Relaxed structures from a DFT study of CH3CHCH adsorbed on Co/Si-terminated CoSi2(110)

They can include metastable forms and reference structures, such as a clean host or a free molecule. Learned potentials proposed many of the starting structures, and made any amorphous part.

A slab (C3Co30H5Si60), relaxed in rev-vdW-DF2 with the first 54 atoms held:
98
Lattice="11.3475 0 0 -3.7825 10.6985 0 0 0 25" pbc="T T F"
Co 0 0 6
Si 6.935 0.446 6
Si 9.456 1.337 6
Co 5.043 1.783 6
Si 0.63 2.229 6
Si 3.152 3.12 6
Co -1.261 3.566 6
Si 5.674 4.012 6
Si 8.195 4.904 6
Co 3.783 5.349 6
Si -0.63 5.795 6
Si 1.891 6.687 6
Co -2.522 7.132 6
Si 4.413 7.578 6
Si 6.935 8.47 6
Co 2.522 8.915 6
Si -1.891 9.361 6
Si 0.63 10.253 6
Si 1.261 0.446 7.891
Co 8.195 0.892 7.891
Si 3.783 1.337 7.891
Si 6.304 2.229 7.891
Co 1.891 2.675 7.891
Si 8.826 3.12 7.891
Si 0 4.012 7.891
Co 6.935 4.458 7.891
Si 2.522 4.904 7.891
Si 5.043 5.795 7.891
Co 0.63 6.241 7.891
Si 7.565 6.687 7.891
Si -1.261 7.578 7.891
Co 5.674 8.024 7.891
Si 1.261 8.47 7.891
Si 3.782 9.361 7.891
Co -0.63 9.807 7.891
Si 6.304 10.253 7.891
Co 0 0 9.783
Si 6.935 0.446 9.783
Si 9.456 1.337 9.783
Co 5.043 1.783 9.783
Si 0.63 2.229 9.783
Si 3.152 3.12 9.783
Co -1.261 3.566 9.783
Si 5.674 4.012 9.783
Si 8.195 4.904 9.783
Co 3.783 5.349 9.783
Si -0.63 5.795 9.783
Si 1.891 6.687 9.783
Co -2.522 7.132 9.783
Si 4.413 7.578 9.783
Si 6.935 8.47 9.783
Co 2.522 8.915 9.783
Si -1.891 9.361 9.783
Si 0.63 10.253 9.783
Co 8.155 0.909 11.619
Co 1.896 2.658 11.618
Co 6.947 4.459 11.611
Co 5.683 8.018 11.627
Si 1.234 0.451 11.698
Si 3.82 1.353 11.735
Si 8.836 3.121 11.703
Si -0.01 3.985 11.703
Si 2.54 4.902 11.685
Si 5.046 5.78 11.694
Co 0.629 6.221 11.663
Si 7.577 6.682 11.693
Si -1.263 7.575 11.684
Si 1.272 8.441 11.666
Si 3.793 9.366 11.663
Co -0.605 9.825 11.747
Si 6.28 10.268 11.683
Si 6.252 2.252 11.751
Si 6.936 0.477 13.539
Si 3.051 3.16 13.503
Si -0.666 5.774 13.505
Si 1.956 6.701 13.515
Si 4.421 7.562 13.526
Si 6.896 8.465 13.547
Co 2.55 8.927 13.506
Si -2.007 9.328 13.457
Co 11.288 0.02 13.558
Si 9.353 1.311 13.571
Si 0.657 2.244 13.551
Co 10.083 3.533 13.575
Si 5.797 4.077 13.579
Si 8.168 4.871 13.565
Co 3.816 5.312 13.574
Co 8.813 7.115 13.561
Si 0.677 10.221 13.625
Co 5.017 1.935 13.722
C 4.005 0.674 15.023
H 2.948 0.912 15.208
C 4.985 1.314 15.799
H 5.951 0.817 15.94
H 3.72 2.876 16.607
C 4.65 2.339 16.846
H 5.458 3.076 16.96
H 4.52 1.843 17.824

A slab (C3Co30H5Si60), relaxed in rev-vdW-DF2 with the first 54 atoms held:
98
Lattice="11.3475 0 0 -3.7825 10.6985 0 0 0 25" pbc="T T F"
Co 0 0 6
Si 6.935 0.446 6
Si 9.456 1.337 6
Co 5.043 1.783 6
Si 0.63 2.229 6
Si 3.152 3.12 6
Co -1.261 3.566 6
Si 5.674 4.012 6
Si 8.195 4.904 6
Co 3.783 5.349 6
Si -0.63 5.795 6
Si 1.891 6.687 6
Co -2.522 7.132 6
Si 4.413 7.578 6
Si 6.935 8.47 6
Co 2.522 8.915 6
Si -1.891 9.361 6
Si 0.63 10.253 6
Si 1.261 0.446 7.891
Co 8.195 0.892 7.891
Si 3.783 1.337 7.891
Si 6.304 2.229 7.891
Co 1.891 2.675 7.891
Si 8.826 3.12 7.891
Si 0 4.012 7.891
Co 6.935 4.458 7.891
Si 2.522 4.904 7.891
Si 5.043 5.795 7.891
Co 0.63 6.241 7.891
Si 7.565 6.687 7.891
Si -1.261 7.578 7.891
Co 5.674 8.024 7.891
Si 1.261 8.47 7.891
Si 3.782 9.361 7.891
Co -0.63 9.807 7.891
Si 6.304 10.253 7.891
Co 0 0 9.783
Si 6.935 0.446 9.783
Si 9.456 1.337 9.783
Co 5.043 1.783 9.783
Si 0.63 2.229 9.783
Si 3.152 3.12 9.783
Co -1.261 3.566 9.783
Si 5.674 4.012 9.783
Si 8.195 4.904 9.783
Co 3.783 5.349 9.783
Si -0.63 5.795 9.783
Si 1.891 6.687 9.783
Co -2.522 7.132 9.783
Si 4.413 7.578 9.783
Si 6.935 8.47 9.783
Co 2.522 8.915 9.783
Si -1.891 9.361 9.783
Si 0.63 10.253 9.783
Co 8.155 0.908 11.62
Co 1.896 2.658 11.619
Co 6.947 4.459 11.611
Co 5.683 8.018 11.627
Si 1.234 0.45 11.698
Si 3.82 1.352 11.735
Si 8.836 3.121 11.703
Si -0.01 3.985 11.703
Si 2.54 4.903 11.684
Si 5.045 5.779 11.694
Co 0.629 6.221 11.663
Si 7.577 6.682 11.693
Si -1.263 7.575 11.684
Si 1.272 8.441 11.665
Si 3.792 9.366 11.664
Co -0.605 9.825 11.746
Si 6.28 10.267 11.682
Si 6.252 2.251 11.751
Si 6.935 0.477 13.538
Si 3.052 3.16 13.503
Si -0.666 5.774 13.504
Si 1.955 6.701 13.515
Si 4.422 7.562 13.526
Si 6.896 8.464 13.547
Co 2.55 8.927 13.507
Si -2.008 9.327 13.456
Co 11.288 0.019 13.557
Si 9.356 1.311 13.57
Si 0.655 2.243 13.55
Co 10.083 3.534 13.575
Si 5.796 4.076 13.579
Si 8.167 4.871 13.565
Co 3.815 5.312 13.574
Co 8.812 7.114 13.562
Si 0.677 10.22 13.624
Co 5.017 1.933 13.722
C 4.003 0.673 15.023
H 2.946 0.911 15.206
C 4.982 1.311 15.8
H 5.949 0.814 15.94
H 3.716 2.869 16.614
C 4.646 2.333 16.85
H 5.454 3.07 16.965
H 4.519 1.834 17.828

A slab (C3Co30H5Si60), relaxed in rev-vdW-DF2 with the first 54 atoms held:
98
Lattice="11.3475 0 0 -3.7825 10.6985 0 0 0 25" pbc="T T F"
Co 0 0 6
Si 6.935 0.446 6
Si 9.456 1.337 6
Co 5.043 1.783 6
Si 0.63 2.229 6
Si 3.152 3.12 6
Co -1.261 3.566 6
Si 5.674 4.012 6
Si 8.195 4.904 6
Co 3.783 5.349 6
Si -0.63 5.795 6
Si 1.891 6.687 6
Co -2.522 7.132 6
Si 4.413 7.578 6
Si 6.935 8.47 6
Co 2.522 8.915 6
Si -1.891 9.361 6
Si 0.63 10.253 6
Si 1.261 0.446 7.891
Co 8.195 0.892 7.891
Si 3.783 1.337 7.891
Si 6.304 2.229 7.891
Co 1.891 2.675 7.891
Si 8.826 3.12 7.891
Si 0 4.012 7.891
Co 6.935 4.458 7.891
Si 2.522 4.904 7.891
Si 5.043 5.795 7.891
Co 0.63 6.241 7.891
Si 7.565 6.687 7.891
Si -1.261 7.578 7.891
Co 5.674 8.024 7.891
Si 1.261 8.47 7.891
Si 3.782 9.361 7.891
Co -0.63 9.807 7.891
Si 6.304 10.253 7.891
Co 0 0 9.783
Si 6.935 0.446 9.783
Si 9.456 1.337 9.783
Co 5.043 1.783 9.783
Si 0.63 2.229 9.783
Si 3.152 3.12 9.783
Co -1.261 3.566 9.783
Si 5.674 4.012 9.783
Si 8.195 4.904 9.783
Co 3.783 5.349 9.783
Si -0.63 5.795 9.783
Si 1.891 6.687 9.783
Co -2.522 7.132 9.783
Si 4.413 7.578 9.783
Si 6.935 8.47 9.783
Co 2.522 8.915 9.783
Si -1.891 9.361 9.783
Si 0.63 10.253 9.783
Co 8.173 0.897 11.619
Co 6.924 4.449 11.616
Co 0.606 6.225 11.637
Co 5.702 8.02 11.595
Si 1.248 0.432 11.69
Si 3.81 1.329 11.705
Si 6.271 2.226 11.736
Co 1.902 2.674 11.73
Si 8.812 3.12 11.691
Si -0.031 4.01 11.696
Si 2.516 4.946 11.663
Si 5.044 5.8 11.688
Si 7.576 6.671 11.694
Si -1.28 7.572 11.697
Si 1.281 8.428 11.663
Si 3.804 9.351 11.669
Si 6.29 10.257 11.68
Co -0.6 9.819 11.753
Si 0.469 2.191 13.432
Si 3.271 3.231 13.43
Si 6.941 0.421 13.543
Co 3.776 5.403 13.549
Si -0.63 5.795 13.531
Si 1.862 6.673 13.54
Si 4.507 7.611 13.537
Co 2.574 8.858 13.502
Si -1.995 9.319 13.482
Si 9.356 1.319 13.573
Co 10.03 3.575 13.569
Si 5.714 4.074 13.577
Si 8.104 4.872 13.564
Co 8.805 7.097 13.572
Si 6.874 8.424 13.569
Si 0.694 10.113 13.638
Co 7.508 10.677 13.555
Co 5.011 1.831 13.664
H 2.48 1.488 14.887
C 4.399 0.58 15.092
C 3.512 1.691 15.237
H 5.124 0.393 15.896
H 3.033 3.494 16.37
C 3.575 2.544 16.489
H 4.616 2.779 16.755
H 3.116 1.998 17.33

A slab (C3Co30H5Si60), relaxed in rev-vdW-DF2 with the first 54 atoms held:
98
Lattice="11.3475 0 0 -3.7825 10.6985 0 0 0 25" pbc="T T F"
Co 0 0 6
Si 6.935 0.446 6
Si 9.456 1.337 6
Co 5.043 1.783 6
Si 0.63 2.229 6
Si 3.152 3.12 6
Co -1.261 3.566 6
Si 5.674 4.012 6
Si 8.195 4.904 6
Co 3.783 5.349 6
Si -0.63 5.795 6
Si 1.891 6.687 6
Co -2.522 7.132 6
Si 4.413 7.578 6
Si 6.935 8.47 6
Co 2.522 8.915 6
Si -1.891 9.361 6
Si 0.63 10.253 6
Si 1.261 0.446 7.891
Co 8.195 0.892 7.891
Si 3.783 1.337 7.891
Si 6.304 2.229 7.891
Co 1.891 2.675 7.891
Si 8.826 3.12 7.891
Si 0 4.012 7.891
Co 6.935 4.458 7.891
Si 2.522 4.904 7.891
Si 5.043 5.795 7.891
Co 0.63 6.241 7.891
Si 7.565 6.687 7.891
Si -1.261 7.578 7.891
Co 5.674 8.024 7.891
Si 1.261 8.47 7.891
Si 3.782 9.361 7.891
Co -0.63 9.807 7.891
Si 6.304 10.253 7.891
Co 0 0 9.783
Si 6.935 0.446 9.783
Si 9.456 1.337 9.783
Co 5.043 1.783 9.783
Si 0.63 2.229 9.783
Si 3.152 3.12 9.783
Co -1.261 3.566 9.783
Si 5.674 4.012 9.783
Si 8.195 4.904 9.783
Co 3.783 5.349 9.783
Si -0.63 5.795 9.783
Si 1.891 6.687 9.783
Co -2.522 7.132 9.783
Si 4.413 7.578 9.783
Si 6.935 8.47 9.783
Co 2.522 8.915 9.783
Si -1.891 9.361 9.783
Si 0.63 10.253 9.783
Co 8.223 0.888 11.595
Co 6.912 4.463 11.619
Co 5.663 8.016 11.616
Co -0.655 9.791 11.637
Si 1.242 0.441 11.696
Si 3.803 1.296 11.663
Si 6.326 2.219 11.67
Si 8.812 3.125 11.68
Si -0.012 3.999 11.69
Si 2.55 4.895 11.705
Si 5.011 5.793 11.735
Co 0.642 6.241 11.73
Si 7.551 6.687 11.691
Si -1.291 7.577 11.695
Si 1.255 8.512 11.663
Si 3.783 9.366 11.688
Si 6.315 10.238 11.694
Co 1.922 2.687 11.753
Si -0.791 5.758 13.431
Si 2.011 6.798 13.429
Si 7.029 0.479 13.537
Co 5.095 1.726 13.502
Si 0.527 2.188 13.482
Si 5.681 3.987 13.543
Co 2.515 8.97 13.549
Si -1.892 9.36 13.531
Si 0.601 10.24 13.539
Si 9.396 1.292 13.568
Si 3.216 2.982 13.639
Co 10.03 3.545 13.555
Si 8.095 4.885 13.572
Co 8.769 7.141 13.569
Si 4.454 7.642 13.576
Si 6.843 8.439 13.563
Co 7.544 10.664 13.572
Co 3.751 5.398 13.663
H 1.22 5.061 14.89
C 3.138 4.149 15.092
C 2.253 5.263 15.237
H 3.863 3.962 15.896
H 1.791 7.073 16.366
C 2.323 6.118 16.486
H 3.366 6.342 16.752
H 1.857 5.579 17.327

A slab (C3Co30H5Si60), relaxed in rev-vdW-DF2 with the first 54 atoms held:
98
Lattice="11.3475 0 0 -3.7825 10.6985 0 0 0 25" pbc="T T F"
Co 0 0 6
Si 6.935 0.446 6
Si 9.456 1.337 6
Co 5.043 1.783 6
Si 0.63 2.229 6
Si 3.152 3.12 6
Co -1.261 3.566 6
Si 5.674 4.012 6
Si 8.195 4.904 6
Co 3.783 5.349 6
Si -0.63 5.795 6
Si 1.891 6.687 6
Co -2.522 7.132 6
Si 4.413 7.578 6
Si 6.935 8.47 6
Co 2.522 8.915 6
Si -1.891 9.361 6
Si 0.63 10.253 6
Si 1.261 0.446 7.891
Co 8.195 0.892 7.891
Si 3.783 1.337 7.891
Si 6.304 2.229 7.891
Co 1.891 2.675 7.891
Si 8.826 3.12 7.891
Si 0 4.012 7.891
Co 6.935 4.458 7.891
Si 2.522 4.904 7.891
Si 5.043 5.795 7.891
Co 0.63 6.241 7.891
Si 7.565 6.687 7.891
Si -1.261 7.578 7.891
Co 5.674 8.024 7.891
Si 1.261 8.47 7.891
Si 3.782 9.361 7.891
Co -0.63 9.807 7.891
Si 6.304 10.253 7.891
Co 0 0 9.783
Si 6.935 0.446 9.783
Si 9.456 1.337 9.783
Co 5.043 1.783 9.783
Si 0.63 2.229 9.783
Si 3.152 3.12 9.783
Co -1.261 3.566 9.783
Si 5.674 4.012 9.783
Si 8.195 4.904 9.783
Co 3.783 5.349 9.783
Si -0.63 5.795 9.783
Si 1.891 6.687 9.783
Co -2.522 7.132 9.783
Si 4.413 7.578 9.783
Si 6.935 8.47 9.783
Co 2.522 8.915 9.783
Si -1.891 9.361 9.783
Si 0.63 10.253 9.783
Co 1.902 2.668 11.627
Co 0.592 6.26 11.633
Co 5.682 8.003 11.631
Co -0.626 9.808 11.618
Si 1.258 0.433 11.696
Co 8.194 0.873 11.652
Si 3.794 1.33 11.692
Si 6.299 2.219 11.684
Si 8.836 3.089 11.661
Si 0.011 4.011 11.662
Co 6.96 4.469 11.748
Si 2.5 4.913 11.678
Si 5.02 5.795 11.697
Si 7.604 6.692 11.734
Si -1.317 7.606 11.745
Si 1.267 8.479 11.698
Si 3.773 9.338 11.701
Si 6.319 10.257 11.679
Si 6.92 0.44 13.511
Si 9.498 1.348 13.522
Si 0.637 2.222 13.524
Si 3.113 3.107 13.549
Co -1.238 3.571 13.506
Si 5.558 3.967 13.451
Si -0.663 5.82 13.497
Si 1.832 6.68 13.544
Si 4.415 7.588 13.541
Si 6.856 8.529 13.487
Co 5.029 1.757 13.565
Si 8.234 4.851 13.643
Co 3.727 5.354 13.554
Co 2.512 8.904 13.573
Si -1.794 9.415 13.586
Si 0.592 10.221 13.562
Co -3.761 10.679 13.572
Co -2.545 7.258 13.731
C 7.714 6.032 14.99
H 6.644 6.287 15.028
C 8.595 6.754 15.823
H -1.17 5.281 16.116
H 8.143 7.615 16.336
C -1.561 6.205 16.563
H -0.743 6.937 16.633
H -1.877 5.967 17.595
